Relaxed structures: Ia-3 Lu2O3(100) on I4/mmm Ca4As2O(001)

1 cell of Lu2O3(100) on 5 of Ca4As2O(001), with [010] along [2-10]; the film is strained by −1.1% and −1.1% in the plane and +1.2% along its normal. The learned potential PET-MAD placed the film on the substrate, for up to three pairs of terminations. DFT then relaxed up to 6 Å on each side of the interface, with the rest of the substrate held and the rest of the film rigid, and the same atoms of each slab alone.

The interface (30 As, 60 Ca, 64 Lu and 111 O atoms), relaxed in r2SCAN+rVV10:
265
Lattice="4.5304 9.0607 0 -9.0607 4.5304 0 0 0 57.6" pbc="T T F"
Ca 0.002 0.004 6.823
Ca -4.529 4.535 6.823
Ca 0.001 4.535 6.823
Ca -4.529 9.065 6.823
Ca 0.002 9.065 6.823
As -2.268 2.263 7.229
As -6.798 6.793 7.229
As -2.268 6.793 7.229
As 2.263 6.793 7.229
As -2.268 11.324 7.229
Ca -0.003 2.265 9.344
Ca -6.798 4.53 9.341
O -4.531 4.529 9.294
Ca -2.268 4.53 9.341
O -0.001 4.529 9.294
Ca 2.263 4.53 9.341
Ca -4.533 6.795 9.344
Ca -0.003 6.795 9.344
O -4.531 9.06 9.294
Ca -2.268 9.061 9.341
O -0.001 9.06 9.294
Ca 2.263 9.061 9.341
O 4.53 9.06 9.294
Ca -4.533 11.326 9.344
Ca -0.003 11.326 9.344
As -2.265 2.265 11.442
As -6.796 6.795 11.442
As -2.265 6.795 11.442
As 2.265 6.795 11.442
As -2.265 11.326 11.442
Ca 0 0 11.971
Ca -4.53 4.53 11.971
Ca 0 4.53 11.971
Ca -4.53 9.061 11.971
Ca 0 9.061 11.971
Ca -2.265 2.265 14.386
Ca -6.796 6.795 14.386
Ca -2.265 6.795 14.386
Ca 2.265 6.795 14.386
Ca -2.265 11.326 14.386
As 0 0 14.916
As -4.53 4.53 14.916
As 0 4.53 14.916
As -4.53 9.061 14.916
As 0 9.061 14.916
Ca -4.53 2.265 17.018
O -2.265 2.265 17.018
Ca 0 2.265 17.018
Ca -6.796 4.53 17.018
Ca -2.265 4.53 17.018
Ca 2.265 4.53 17.018
O -6.796 6.795 17.018
Ca -4.53 6.795 17.018
O -2.265 6.795 17.018
Ca 0 6.795 17.018
O 2.265 6.795 17.018
Ca -2.265 9.061 17.018
Ca 2.265 9.061 17.018
Ca -4.53 11.326 17.018
O -2.265 11.326 17.018
As 0 0 19.121
As -4.53 4.53 19.121
As 0 4.53 19.121
As -4.53 9.061 19.121
As 0 9.061 19.121
Ca -2.265 2.265 19.65
Ca -6.796 6.795 19.65
Ca -2.265 6.795 19.65
Ca 2.265 6.795 19.65
Ca -2.265 11.326 19.65
Ca 0 0 22.066
Ca -4.53 4.53 22.066
Ca 0 4.53 22.066
Ca -4.53 9.061 22.066
Ca 0 9.061 22.066
As -2.265 2.265 22.595
As -6.796 6.795 22.595
As -2.265 6.795 22.595
As 2.265 6.795 22.595
As -2.265 11.326 22.595
O -4.522 4.525 24.433
O -0.054 4.515 24.407
O -8.987 4.564 24.423
Ca 2.191 4.523 24.587
Ca -0.024 6.729 24.584
O 0.019 9.018 24.627
O -4.568 9.095 24.601
Ca -2.281 9.06 24.559
Ca 2.351 9.079 24.621
Ca -4.479 11.415 24.604
Ca -4.538 2.292 24.684
Ca -4.539 6.752 24.714
Ca 0.036 2.273 24.763
Ca -2.284 4.493 24.805
Ca -6.749 4.523 24.887
As 2.161 6.868 26.731
As -2.232 2.056 26.842
As -2.22 11.064 26.807
As -6.691 7.036 26.867
Ca 0.023 8.931 26.901
Ca -4.67 9.312 26.883
As -2.372 6.892 27.023
Ca -8.551 5.285 28.286
Ca -0.044 5.093 28.392
Ca -3.419 4.067 28.663
Lu -2.206 9.128 29.045
Lu 3.185 6.738 29.248
Lu -5.047 7.237 29.229
O -4.821 9.435 29.288
Lu 1.853 9.878 29.352
O -4.308 12.616 29.585
O -0.168 8.918 29.659
O -0.777 1.521 30.042
O -4.525 5.352 30.042
O -1.623 4.713 30.06
O 1.348 5.738 30.064
O -3.431 2.396 30.423
O -2.303 10.607 30.415
O -3.222 7.857 30.486
O -6.611 7.034 30.562
O 2.317 8.22 30.606
Lu 0.537 7.4 31.344
Lu -1.542 2.975 31.4
Lu -2.834 5.958 31.381
Lu 4.15 8.902 31.44
Lu 1.885 4.295 31.526
Lu -0.57 10.623 31.508
Lu -6.017 5.236 31.554
Lu -3.805 9.712 31.569
O -5.42 3.375 32.533
O 0.282 3.462 32.515
O -1.268 6.911 32.478
O -4.635 11.521 32.477
O 0.39 9.122 32.747
O -1.406 1.26 32.818
O -7.763 4.897 32.803
O -4.589 6.035 32.812
O -5.437 8.87 32.779
O -2.346 4.381 32.893
O 1.335 6.011 32.875
O -2.274 10.023 33.017
Lu -0.504 5.194 33.712
Lu -2.766 11.997 33.715
Lu 0.324 1.927 34.045
Lu -1.314 8.417 34.047
Lu -5.891 10.706 34.04
Lu -4.147 4.199 34.071
Lu -5.019 7.453 34.397
Lu 1.767 9.706 34.356
O -3.24 2.624 35.171
O -6.9 6.637 35.171
O 2.245 7.732 35.171
O -3.157 8.251 35.172
O -5.921 3.447 35.281
O -0.112 3.763 35.279
O -0.883 6.594 35.279
O -4.135 11.442 35.282
O -0.925 1.092 35.603
O -4.278 5.714 35.603
O -5.778 9.174 35.602
O -0.071 9.266 35.602
Lu -1.631 2.914 36.627
Lu 1.613 3.746 36.625
Lu -6.161 5.179 36.626
Lu -2.608 6.612 36.625
Lu 0.635 7.445 36.626
Lu 3.878 8.276 36.627
Lu -3.896 9.709 36.626
Lu -0.343 11.143 36.627
O -2.014 10.246 37.65
O -8.044 4.644 37.651
O -2.337 4.737 37.651
O 1.341 5.622 37.65
O -3.149 2.064 37.974
O -6.399 6.91 37.97
O -3.656 7.978 37.971
O 2.154 8.294 37.974
O -0.02 3.203 38.083
O -5.422 3.719 38.081
O -0.976 7.157 38.082
O -4.634 11.166 38.081
Lu -0.498 5.179 38.878
Lu -2.763 11.975 38.874
Lu -3.598 3.896 39.218
Lu -8.128 6.16 39.214
Lu 2.603 6.462 39.218
Lu -1.929 8.728 39.214
Lu -5.028 7.444 39.555
Lu 1.767 9.709 39.558
O -0.892 1.455 40.351
O -4.55 5.467 40.351
O -0.104 8.902 40.35
O -5.506 9.42 40.351
O -7.679 4.329 40.459
O -1.869 4.646 40.462
O 0.875 5.712 40.461
O -2.377 10.558 40.459
O -3.513 2.379 40.782
O -6.867 7.001 40.782
O -3.19 7.887 40.783
O 2.518 7.979 40.783
Lu -1.631 2.913 41.806
Lu 1.922 4.347 41.807
Lu -6.16 5.179 41.806
Lu -2.918 6.011 41.807
Lu 0.635 7.444 41.806
Lu 4.188 8.877 41.805
Lu -3.896 9.71 41.806
Lu -0.653 10.542 41.805
O -5.455 3.357 42.83
O 0.252 3.45 42.829
O -1.248 6.909 42.831
O -4.602 11.532 42.831
O -1.391 1.182 43.151
O -4.641 6.029 43.154
O -5.414 8.86 43.154
O 0.396 9.175 43.15
O -2.369 4.371 43.261
O -7.771 4.891 43.262
O 1.373 5.985 43.261
O -2.285 9.999 43.263
Lu -0.506 5.167 44.089
Lu -2.75 11.974 44.073
Lu 0.352 1.935 44.426
Lu -4.18 4.189 44.428
Lu -1.382 8.424 44.416
Lu -5.868 10.683 44.408
Lu -4.974 7.47 44.772
Lu 1.748 9.718 44.753
O -6.864 6.628 45.534
O -3.226 2.623 45.573
O -0.911 6.589 45.65
O 2.224 7.74 45.644
O -3.155 8.315 45.587
O -4.138 11.438 45.606
O -5.922 3.463 45.669
O -0.118 3.746 45.723
O -5.847 9.19 45.935
O -0.944 1.094 46.018
O -4.187 5.689 45.974
O -0.091 9.262 45.961
Lu 0.488 7.378 46.946
Lu 3.965 8.18 46.897
Lu -1.641 2.853 47.048
Lu -6.052 5.256 47.026
Lu -0.489 11.065 47.036
Lu 1.681 3.74 47.056
Lu -2.716 6.758 47.219
Lu -4.022 9.649 47.256
O -8.021 4.623 47.92
O 1.189 5.606 47.947
O -2.181 10.415 48.029
O -4.027 7.863 48.226
O -3.22 2.027 48.392
O -2.375 4.772 48.378
O -6.535 6.848 48.386
O -4.842 11.328 48.443
O -5.404 3.763 48.517
O -0.939 7.168 48.481
O -0.178 3.16 48.73
Lu -0.41 5.299 49.15
Lu -2.995 12.03 49.229
Lu -3.681 3.635 49.479
Lu -8.013 6.042 49.488
O -7.573 4.448 50.697

The strained slab of Ia-3 Lu2O3(100) alone (64 Lu and 96 O atoms), relaxed in r2SCAN+rVV10:
160
Lattice="4.5304 9.0607 0 -9.0607 4.5304 0 0 0 36" pbc="T T F"
O 2.049 8.168 6.615
Lu 2.496 6.576 7.811
Lu -1.863 8.953 7.863
Lu 1.972 9.648 8.069
Lu -5.1 7.347 8.153
O -5.286 9.494 8.503
O -0.725 1.291 8.833
O -4.574 5.5 8.797
O -0.133 8.833 8.772
O 1.05 5.776 8.929
O -2.291 10.567 8.897
O -3.166 7.871 8.988
O -1.545 4.754 9.055
O -3.362 2.175 9.256
O -6.66 7.059 9.354
O 2.481 8.008 9.353
Lu -1.533 2.979 10.021
Lu -2.809 5.881 10.081
Lu -3.883 9.77 10.237
Lu 1.852 4.358 10.257
Lu -6 5.253 10.321
Lu 0.551 7.372 10.267
Lu -0.516 10.599 10.251
Lu 4.079 8.98 10.375
O -4.576 11.535 11.232
O -5.441 3.368 11.277
O 0.296 3.442 11.303
O -1.312 6.933 11.277
O -5.393 8.889 11.53
O -1.39 1.207 11.646
O -7.755 4.89 11.587
O -4.614 6.032 11.607
O 0.4 9.152 11.588
O -2.375 4.327 11.666
O 1.344 5.979 11.734
O -2.287 10.01 11.674
Lu -0.553 5.157 12.469
Lu -2.743 11.977 12.474
Lu 0.337 1.951 12.826
Lu -4.152 4.2 12.825
Lu -1.337 8.432 12.817
Lu -5.866 10.698 12.822
Lu -5.015 7.457 13.159
Lu 1.758 9.719 13.173
O -3.24 2.63 13.955
O -6.899 6.642 13.954
O 2.246 7.737 13.955
O -3.156 8.256 13.955
O -5.92 3.452 14.065
O -0.111 3.768 14.063
O -0.883 6.599 14.063
O -4.134 11.447 14.066
O -0.924 1.097 14.387
O -4.277 5.719 14.387
O -5.778 9.18 14.386
O -0.071 9.272 14.386
Lu -1.63 2.92 15.41
Lu 1.613 3.752 15.409
Lu -6.16 5.184 15.409
Lu -2.607 6.618 15.409
Lu 0.636 7.45 15.41
Lu 3.879 8.281 15.411
Lu -3.895 9.714 15.41
Lu -0.342 11.148 15.411
O -8.043 4.649 16.435
O -2.336 4.742 16.435
O 1.342 5.628 16.434
O -2.013 10.251 16.433
O -3.148 2.07 16.758
O -6.399 6.915 16.754
O -3.655 7.983 16.755
O 2.155 8.299 16.758
O -0.019 3.209 16.867
O -5.422 3.725 16.865
O -0.975 7.162 16.866
O -4.633 11.172 16.865
Lu -0.497 5.185 17.662
Lu -2.762 11.98 17.658
Lu -3.597 3.901 18.001
Lu -8.127 6.166 17.998
Lu 2.604 6.467 18.001
Lu -1.928 8.733 17.998
Lu -5.027 7.449 18.338
Lu 1.768 9.715 18.342
O -0.891 1.461 19.135
O -4.549 5.472 19.135
O -0.103 8.907 19.134
O -5.505 9.425 19.135
O -7.678 4.334 19.243
O -1.869 4.651 19.245
O 0.875 5.717 19.245
O -2.376 10.564 19.243
O -3.512 2.384 19.566
O -6.866 7.007 19.566
O -3.189 7.893 19.567
O 2.518 7.984 19.567
Lu -1.63 2.919 20.59
Lu 1.923 4.352 20.591
Lu -6.16 5.185 20.59
Lu -2.917 6.016 20.591
Lu 0.635 7.449 20.589
Lu 4.189 8.883 20.589
Lu -3.895 9.715 20.59
Lu -0.652 10.547 20.589
O -5.454 3.362 21.614
O 0.252 3.456 21.613
O -1.247 6.915 21.615
O -4.601 11.537 21.615
O -1.39 1.188 21.935
O -4.641 6.034 21.938
O -5.413 8.865 21.938
O 0.397 9.181 21.934
O -2.368 4.376 22.045
O -7.77 4.897 22.046
O 1.374 5.99 22.045
O -2.284 10.004 22.047
Lu -0.505 5.173 22.873
Lu -2.749 11.979 22.857
Lu 0.353 1.94 23.21
Lu -4.179 4.194 23.212
Lu -1.381 8.429 23.2
Lu -5.867 10.688 23.192
Lu 1.749 9.724 23.537
Lu -4.974 7.475 23.556
O -6.864 6.633 24.317
O -3.225 2.629 24.357
O -0.91 6.595 24.434
O 2.225 7.745 24.427
O -3.154 8.321 24.371
O -4.137 11.443 24.39
O -5.922 3.468 24.453
O -0.117 3.751 24.507
O -5.847 9.195 24.719
O -0.09 9.267 24.745
O -0.944 1.099 24.802
O -4.186 5.694 24.758
Lu 0.489 7.383 25.73
Lu 3.966 8.185 25.681
Lu -1.64 2.858 25.832
Lu 1.682 3.745 25.84
Lu -6.051 5.262 25.81
Lu -0.489 11.071 25.82
Lu -2.715 6.763 26.003
Lu -4.021 9.654 26.04
O -8.02 4.629 26.704
O 1.189 5.611 26.731
O -2.18 10.42 26.813
O -4.027 7.868 27.01
O -3.219 2.033 27.176
O -2.374 4.778 27.162
O -6.534 6.854 27.17
O -4.841 11.333 27.227
O -5.404 3.768 27.301
O -0.939 7.174 27.265
O -0.177 3.165 27.514
Lu -0.409 5.304 27.934
Lu -2.994 12.036 28.013
Lu -3.68 3.64 28.263
Lu -8.012 6.047 28.272
O -7.572 4.454 29.481

The interface (30 As, 60 Ca, 64 Lu and 111 O atoms), relaxed in r2SCAN+rVV10:
265
Lattice="4.5304 9.0607 0 -9.0607 4.5304 0 0 0 57.6" pbc="T T F"
Ca 0.002 0.004 6.719
Ca -4.529 4.535 6.719
Ca 0.001 4.535 6.719
Ca -4.529 9.065 6.719
Ca 0.002 9.065 6.719
As -2.268 2.263 7.125
As -6.798 6.793 7.125
As -2.268 6.793 7.125
As 2.263 6.793 7.125
As -2.268 11.324 7.125
Ca -0.003 2.265 9.239
Ca -6.798 4.53 9.237
O -4.531 4.529 9.19
Ca -2.268 4.53 9.237
O -0.001 4.529 9.19
Ca 2.263 4.53 9.237
Ca -4.533 6.795 9.239
Ca -0.003 6.795 9.239
O -4.531 9.06 9.19
Ca -2.268 9.061 9.237
O -0.001 9.06 9.19
Ca 2.263 9.061 9.237
O 4.53 9.06 9.19
Ca -4.533 11.326 9.239
Ca -0.003 11.326 9.239
As -2.265 2.265 11.337
As -6.796 6.795 11.337
As -2.265 6.795 11.337
As 2.265 6.795 11.337
As -2.265 11.326 11.337
Ca 0 0 11.867
Ca -4.53 4.53 11.867
Ca 0 4.53 11.867
Ca -4.53 9.061 11.867
Ca 0 9.061 11.867
Ca -2.265 2.265 14.282
Ca -6.796 6.795 14.282
Ca -2.265 6.795 14.282
Ca 2.265 6.795 14.282
Ca -2.265 11.326 14.282
As 0 0 14.812
As -4.53 4.53 14.812
As 0 4.53 14.812
As -4.53 9.061 14.812
As 0 9.061 14.812
Ca -4.53 2.265 16.914
O -2.265 2.265 16.914
Ca 0 2.265 16.914
Ca -6.796 4.53 16.914
Ca -2.265 4.53 16.914
Ca 2.265 4.53 16.914
O -6.796 6.795 16.914
Ca -4.53 6.795 16.914
O -2.265 6.795 16.914
Ca 0 6.795 16.914
O 2.265 6.795 16.914
Ca -2.265 9.061 16.914
Ca 2.265 9.061 16.914
Ca -4.53 11.326 16.914
O -2.265 11.326 16.914
As 0 0 19.016
As -4.53 4.53 19.016
As 0 4.53 19.016
As -4.53 9.061 19.016
As 0 9.061 19.016
Ca -2.265 2.265 19.546
Ca -6.796 6.795 19.546
Ca -2.265 6.795 19.546
Ca 2.265 6.795 19.546
Ca -2.265 11.326 19.546
Ca 0 0 21.961
Ca -4.53 4.53 21.961
Ca 0 4.53 21.961
Ca -4.53 9.061 21.961
Ca 0 9.061 21.961
As -2.265 2.265 22.491
As -6.796 6.795 22.491
As -2.265 6.795 22.491
As 2.265 6.795 22.491
As -2.265 11.326 22.491
O -4.517 4.521 24.317
O -0.067 9.035 24.321
Ca -6.813 4.517 24.428
Ca -2.173 4.54 24.414
O 0.059 4.568 24.378
O -4.517 9.058 24.351
O -0.04 0.029 24.506
Ca 0.01 2.333 24.47
Ca -4.526 6.859 24.506
Ca -0.03 11.235 24.471
Ca -4.547 11.288 24.545
Ca 2.17 9.051 24.578
Ca -0.01 6.814 24.745
Ca -6.765 9.082 24.741
Ca -2.285 9.075 24.888
Ca -4.34 4.426 26.526
As -2.167 2.262 26.655
Ca -0.022 0.174 26.755
As -2.479 11.521 26.763
As -2.292 6.574 26.887
As -6.832 6.709 26.854
As 2.275 6.872 26.91
Ca 0.03 4.119 27.777
Ca -4.664 9.682 28.419
O -4.781 4.288 28.485
Ca -3.993 2.237 29.021
Lu -6.739 4.416 29.007
Lu -0.631 7.141 29.154
Lu -3.866 5.947 29.378
Lu 2.884 8.231 29.361
O -8.746 4.551 29.928
O 0.1 4.997 29.933
O -4.42 8.09 30.039
O -1.041 9.018 30.117
O 1.116 7.578 30.171
O -3.213 3.947 30.342
O -5.414 11.063 30.385
O -1.869 11.94 30.386
O -2.149 6.552 30.53
O 2.238 9.993 30.478
O -5.635 5.588 30.601
Lu -1.624 4.7 31.45
Lu 1.654 5.999 31.419
Lu -2.685 8.444 31.402
Lu -0.439 1.381 31.488
Lu -3.677 11.948 31.487
Lu -5.817 7.434 31.561
Lu 0.558 9.15 31.576
Lu -4.919 3.829 31.676
O -7.615 6.58 32.49
O -3.429 10.151 32.557
O 0.293 11.026 32.603
O -0.059 5.535 32.668
O -1.127 2.962 32.803
O 4.314 8.86 32.812
O -6.504 9.098 32.822
O -3.35 4.676 32.941
O -4.198 7.478 32.858
O 1.603 7.707 32.853
O -1.112 8.614 32.955
O -6.614 3.486 33.051
Lu 0.701 3.781 33.734
Lu -1.561 10.586 33.78
Lu -2.945 2.826 34.09
Lu -7.525 5.08 34.107
Lu -0.144 7.055 34.123
Lu -4.671 9.308 34.092
Lu 2.954 8.306 34.438
Lu -3.801 6.062 34.465
O -2.035 1.245 35.236
O -5.691 5.256 35.235
O -1.956 6.864 35.235
O -5.611 10.874 35.235
O 1.104 2.378 35.346
O 0.311 5.213 35.346
O -2.922 10.049 35.344
O -0.194 11.131 35.344
O -3.074 4.323 35.666
O -4.571 7.796 35.667
O 1.138 7.887 35.667
O -4.254 13.293 35.667
Lu -0.425 1.529 36.691
Lu -4.955 3.795 36.691
Lu -1.41 5.232 36.692
Lu 1.84 6.06 36.69
Lu -6.236 6.888 36.692
Lu -2.69 8.325 36.691
Lu 0.855 9.762 36.69
Lu -3.97 11.419 36.69
O -1.125 3.357 37.714
O -6.519 8.763 37.716
O -0.808 8.854 37.715
O -2.306 12.327 37.715
O -5.187 5.52 38.039
O -2.459 6.601 38.038
O 3.368 6.908 38.035
O 2.577 9.743 38.036
O -4.219 2.334 38.147
O 0.23 5.775 38.146
O -7.877 6.344 38.146
O -3.425 9.787 38.147
Lu 0.708 3.795 38.939
Lu -1.557 10.59 38.943
Lu -2.39 2.514 39.279
Lu -6.922 4.779 39.282
Lu -0.724 7.34 39.282
Lu -5.255 9.605 39.279
Lu -3.823 6.06 39.623
Lu 2.972 8.325 39.619
O -3.346 4.078 40.415
O -8.751 4.598 40.415
O 1.104 7.521 40.415
O -4.3 8.041 40.416
O -0.657 3.254 40.524
O 2.071 4.335 40.524
O -1.161 9.173 40.526
O -1.955 12.008 40.526
O -5.657 5.622 40.847
O -1.989 6.498 40.847
O 2.224 10.062 40.847
O -5.339 11.119 40.846
Lu -0.424 1.53 41.871
Lu -4.955 3.795 41.87
Lu -1.705 4.623 41.87
Lu 1.84 6.061 41.871
Lu -5.941 7.497 41.869
Lu -2.69 8.324 41.871
Lu 0.56 9.153 41.872
Lu -3.675 12.027 41.872
O -0.041 5.531 42.895
O -7.604 6.588 42.895
O -3.39 10.152 42.894
O 0.277 11.028 42.896
O -3.427 4.643 43.215
O -4.219 7.478 43.216
O 1.608 7.785 43.219
O 4.337 8.866 43.218
O -1.16 2.992 43.327
O -6.566 3.51 43.326
O -1.082 8.609 43.326
O -6.484 9.129 43.327
Lu 0.707 3.796 44.101
Lu -1.559 10.59 44.135
Lu -2.959 2.795 44.49
Lu -7.521 5.071 44.484
Lu -0.127 7.049 44.485
Lu -4.687 9.326 44.49
Lu 2.972 8.325 44.807
Lu -3.823 6.062 44.865
O -1.99 1.235 45.612
O -5.654 10.885 45.613
O 1.026 2.374 45.667
O 0.387 5.217 45.669
O -2.94 10.049 45.742
O -0.177 11.131 45.742
O -5.712 5.287 45.77
O -1.934 6.835 45.77
O 1.093 7.948 46.014
O -4.209 13.234 46.015
O -3.107 4.337 46.062
O -4.54 7.786 46.063
Lu -4.986 3.686 47.033
Lu -1.219 5.057 47.004
Lu -6.433 7.065 47.002
Lu -2.662 8.437 47.035
Lu 0.958 9.74 47.121
Lu -4.076 11.443 47.122
Lu -0.334 1.377 47.238
Lu 1.744 6.214 47.238
O -1.184 3.216 47.964
O -6.47 8.904 47.967
O -0.872 9.082 47.992
O -2.245 12.107 47.992
O 0.093 5.683 48.483
O -7.746 6.442 48.48
O 3.364 6.946 48.464
O 2.576 9.701 48.465
O -4.215 2.538 48.743
O -3.428 9.592 48.743
Lu -1.559 10.595 49.169
Lu -2.217 2.386 49.567
Lu 0.704 3.8 49.642
Lu -5.433 9.731 49.564
O -0.879 3.157 50.804
O -6.773 8.968 50.806

The strained slab of Ia-3 Lu2O3(100) alone (64 Lu and 96 O atoms), relaxed in r2SCAN+rVV10:
160
Lattice="4.5304 9.0607 0 -9.0607 4.5304 0 0 0 38.4" pbc="T T F"
O -5.363 5.365 7.773
Lu -6.752 4.505 8.961
Lu -0.645 6.95 9.194
Lu -4.113 5.995 9.256
Lu 3.027 8.384 9.405
O -8.675 4.761 9.81
O 1.164 7.598 9.81
O -3.356 4.132 10.034
O 0.069 5.145 10.014
O -4.534 7.982 10.036
O -1.115 8.839 9.983
O -1.956 11.925 10.151
O -2.261 6.532 10.372
O -5.745 5.511 10.519
O 2.36 9.9 10.563
O -5.485 11.365 10.571
Lu -2.789 8.443 11.24
Lu -1.722 4.704 11.31
Lu 1.639 6.071 11.342
Lu -4.881 3.673 11.413
Lu 0.491 9.186 11.353
Lu -0.387 1.429 11.499
Lu -5.845 7.41 11.543
Lu -3.64 11.971 11.452
O -7.621 6.596 12.475
O -3.439 10.163 12.463
O 0.292 10.979 12.484
O -0.151 5.568 12.591
O -1.166 3.003 12.71
O 1.528 7.775 12.706
O -6.541 9.131 12.707
O -3.439 4.639 12.789
O -4.212 7.495 12.8
O -1.155 8.627 12.804
O 4.347 8.873 12.766
O -6.572 3.483 12.916
Lu 0.66 3.829 13.645
Lu -1.571 10.57 13.669
Lu -2.988 2.829 13.985
Lu -7.513 5.068 14.03
Lu -0.19 7.1 14
Lu -4.685 9.324 13.998
Lu -3.82 6.055 14.348
Lu 2.921 8.322 14.319
O -2.055 1.257 15.137
O -5.711 5.268 15.136
O -1.976 6.876 15.136
O -5.631 10.886 15.136
O 1.084 2.39 15.247
O 0.291 5.225 15.246
O -2.942 10.062 15.244
O -0.214 11.143 15.245
O -3.094 4.336 15.567
O -4.591 7.809 15.568
O 1.118 7.899 15.568
O -4.274 13.306 15.568
Lu -0.445 1.541 16.591
Lu -4.975 3.808 16.591
Lu -1.43 5.244 16.593
Lu 1.82 6.072 16.591
Lu -6.256 6.901 16.593
Lu -2.709 8.338 16.592
Lu 0.835 9.775 16.59
Lu -3.99 11.431 16.59
O -1.145 3.369 17.615
O -6.539 8.775 17.616
O -0.828 8.866 17.616
O -2.326 12.339 17.615
O -5.207 5.532 17.94
O -2.478 6.613 17.939
O 3.348 6.92 17.936
O 2.557 9.755 17.937
O -4.239 2.346 18.048
O 0.21 5.787 18.047
O -7.897 6.356 18.047
O -3.445 9.8 18.048
Lu 0.688 3.807 18.84
Lu -1.577 10.603 18.843
Lu -2.41 2.526 19.18
Lu -6.942 4.792 19.183
Lu -0.744 7.353 19.183
Lu -5.275 9.618 19.18
Lu -3.843 6.072 19.524
Lu 2.952 8.338 19.52
O -3.366 4.091 20.316
O -8.771 4.611 20.316
O 1.084 7.534 20.316
O -4.32 8.053 20.317
O -0.677 3.266 20.424
O 2.051 4.348 20.424
O -1.181 9.186 20.427
O -1.975 12.02 20.426
O -5.677 5.634 20.748
O -2.009 6.51 20.747
O 2.204 10.074 20.748
O -5.359 11.131 20.747
Lu -0.444 1.542 21.772
Lu -4.975 3.807 21.771
Lu -1.725 4.636 21.77
Lu 1.82 6.073 21.771
Lu -5.96 7.51 21.77
Lu -2.71 8.337 21.771
Lu 0.54 9.166 21.773
Lu -3.695 12.04 21.773
O -0.061 5.544 22.795
O -7.624 6.601 22.796
O -3.41 10.165 22.795
O 0.257 11.041 22.796
O -3.447 4.655 23.116
O -4.239 7.49 23.117
O 1.588 7.798 23.119
O 4.317 8.878 23.119
O -1.18 3.004 23.228
O -6.586 3.522 23.227
O -1.102 8.621 23.227
O -6.504 9.142 23.228
Lu 0.687 3.809 24.002
Lu -1.579 10.603 24.036
Lu -2.978 2.807 24.391
Lu -7.541 5.084 24.385
Lu -0.147 7.062 24.385
Lu -4.707 9.339 24.391
Lu 2.952 8.337 24.708
Lu -3.843 6.074 24.766
O -2.01 1.247 25.513
O -5.674 10.898 25.514
O 1.007 2.387 25.568
O 0.367 5.229 25.57
O -2.96 10.061 25.643
O -0.197 11.144 25.643
O -5.732 5.3 25.671
O -1.954 6.847 25.671
O 1.073 7.961 25.915
O -4.229 13.246 25.916
O -3.127 4.349 25.963
O -4.56 7.799 25.964
Lu -5.006 3.698 26.934
Lu -1.239 5.069 26.905
Lu -6.453 7.077 26.903
Lu -2.682 8.449 26.936
Lu 0.938 9.752 27.022
Lu -4.096 11.455 27.023
Lu -0.354 1.389 27.139
Lu 1.724 6.226 27.138
O -1.203 3.228 27.865
O -6.49 8.916 27.868
O -0.892 9.095 27.893
O -2.265 12.119 27.893
O 0.073 5.695 28.384
O -7.766 6.455 28.38
O 3.344 6.958 28.365
O 2.556 9.713 28.366
O -4.235 2.55 28.644
O -3.448 9.604 28.644
Lu -1.579 10.607 29.07
Lu -2.237 2.399 29.467
Lu 0.684 3.812 29.543
Lu -5.452 9.743 29.465
O -0.899 3.169 30.705
O -6.793 8.98 30.707
